Relaxed structures from a DFT study of F on C's site next to a vacancy of Si in SiC (P63mc); 4H polytype, on the hexagonal site of Si and the quasi-cubic site of C

They can include metastable forms, forms that only their symmetry keeps from distorting, and reference structures, such as a clean host or a free molecule. Many lattices were held, and may come from another functional. Learned potentials proposed many of the starting structures, and made any amorphous part.

A supercell with the defect (79 C, 1 F and 79 Si atoms, charge -2, net moment 1 μB), relaxed in HSE06:
159
Lattice="-6.1558 10.6622 0 7.6948 -2.6655 -10.0772 -12.3116 -5.3311 0" pbc="T T T"
Si -0.012 -5.327 -10.066
Si -7.696 -2.656 -10.076
Si -4.615 -2.669 -10.07
Si -1.53 -2.671 -10.066
Si -9.235 0.019 -10.06
Si -6.163 0.007 -10.073
Si -3.079 0 -10.075
Si -7.735 2.675 -10.065
Si -4.633 2.671 -10.073
Si 0.004 5.343 -10.063
Si -3.064 -5.301 -10.036
F -10.84 3.288 -8.778
C -6.321 -5.217 -8.281
C -2.973 -5.234 -8.253
C -7.693 -2.658 -8.186
C 1.578 -2.676 -8.187
C 4.757 -2.694 -8.181
C -4.611 -2.65 -8.188
C -1.515 -2.635 -8.181
C -9.241 -0.034 -8.178
C -6.172 0.01 -8.185
C -3.082 0.005 -8.186
C 0.008 0 -8.188
C 3.09 -0.027 -8.189
C 1.547 2.636 -8.188
C -7.837 2.657 -8.175
C -4.654 2.668 -8.183
C -1.549 2.66 -8.186
C -6.146 5.318 -8.18
C -3.059 5.327 -8.187
C 0.013 5.29 -8.181
Si -6.129 -3.553 -7.552
Si -3.071 -3.592 -7.58
Si 0.006 -3.565 -7.564
Si -7.702 -0.892 -7.553
Si -4.625 -0.886 -7.564
Si -1.535 -0.887 -7.564
Si 1.548 -0.899 -7.565
Si -6.236 1.791 -7.56
Si -3.103 1.777 -7.565
Si -0.001 1.767 -7.565
Si 3.096 1.755 -7.564
Si -4.622 4.45 -7.561
Si -1.532 4.436 -7.559
Si 1.545 4.404 -7.562
Si -7.786 4.47 -7.574
Si -3.009 7.105 -7.562
Si 4.667 -0.914 -7.55
Si -9.418 1.711 -7.456
Si 0.193 7.033 -7.455
C -7.689 -6.232 -5.662
C -9.229 -3.564 -5.669
C -6.152 -3.565 -5.662
C -3.079 -3.558 -5.667
C -10.773 -0.895 -5.665
C -7.7 -0.897 -5.656
C -4.629 -0.891 -5.67
C -1.543 -0.888 -5.667
C 1.54 -0.892 -5.669
C -6.174 1.779 -5.663
C -3.088 1.777 -5.67
C -0.002 1.776 -5.672
C -7.707 4.441 -5.664
C -4.619 4.445 -5.662
C -1.539 4.443 -5.666
C -6.154 7.107 -5.663
C -3.069 7.11 -5.664
C -12.312 1.754 -5.593
C -9.24 1.761 -5.592
C -10.791 4.41 -5.544
Si -6.108 -5.369 -5.055
Si -9.215 -5.343 -5.055
Si -4.613 -2.68 -5.052
Si -1.55 -2.676 -5.051
Si -3.091 -0.006 -5.062
Si -0.001 -0.004 -5.057
Si -4.63 2.666 -5.051
Si -1.544 2.671 -5.06
Si 1.545 2.665 -5.055
Si -9.291 5.297 -5.076
Si -7.681 -2.68 -5.044
Si -12.309 -0.009 -5.019
Si -9.235 -0.005 -5.019
Si -6.164 0 -5.043
Si -13.839 2.664 -5.029
Si -10.778 2.706 -5.006
Si -7.71 2.676 -5.036
Si -6.176 5.326 -5.049
Si -3.078 5.335 -5.047
Si -4.616 7.994 -5.049
C -9.226 -5.334 -3.17
C -10.765 -2.652 -3.177
C -7.692 -2.67 -3.154
C -4.616 -2.666 -3.152
C -3.092 -0.006 -3.18
C 0 0.012 -3.167
C -4.622 2.664 -3.158
C -1.544 2.682 -3.181
C -3.079 5.343 -3.157
C -12.31 -0.006 -3.136
C -9.233 -0.002 -3.139
C -6.158 0 -3.149
C -10.773 2.649 -3.098
C -13.852 2.67 -3.137
C -7.695 2.671 -3.139
C -12.329 5.342 -3.128
C -9.223 5.341 -3.138
C -6.155 5.334 -3.149
C -7.69 8.001 -3.149
C -4.618 8.004 -3.15
Si -10.745 -4.42 -2.571
Si -1.568 0.907 -2.589
Si -7.695 -4.443 -2.509
Si -12.305 -1.777 -2.523
Si -9.22 -1.771 -2.521
Si -6.155 -1.782 -2.52
Si -3.078 -1.779 -2.527
Si -13.847 0.894 -2.516
Si -10.768 0.887 -2.497
Si -7.696 0.893 -2.515
Si -4.617 0.887 -2.523
Si -15.388 3.561 -2.518
Si -12.305 3.564 -2.51
Si -9.239 3.564 -2.514
Si -6.158 3.557 -2.52
Si -3.085 3.566 -2.538
Si -10.774 6.212 -2.524
Si -7.698 6.22 -2.517
Si -4.62 6.226 -2.521
Si -6.157 8.895 -2.53
C -10.741 -4.399 -0.709
C -9.216 -1.762 -0.654
C -1.579 0.926 -0.731
C -3.089 3.575 -0.653
C -12.306 -1.769 -0.642
C -6.151 -1.78 -0.623
C -13.85 0.897 -0.621
C -10.767 0.885 -0.605
C -7.683 0.893 -0.619
C -4.6 0.882 -0.62
C -15.396 3.563 -0.621
C -12.316 3.559 -0.61
C -9.227 3.559 -0.612
C -6.148 3.555 -0.622
C -13.872 6.221 -0.605
C -10.776 6.221 -0.617
C -7.683 6.232 -0.614
C -4.622 6.239 -0.622
C -9.225 8.887 -0.627
C -6.155 8.94 -0.601
Si -0.003 0.12 -0.251
Si -6.145 -0.004 0.001
Si -3.044 -0.001 -0.001
Si -7.69 2.666 0.001
Si -4.605 2.663 -0.001
Si -1.535 2.687 -0.033
Si -9.234 5.336 0.001
Si -6.151 5.331 0.001
Si -10.769 7.996 0
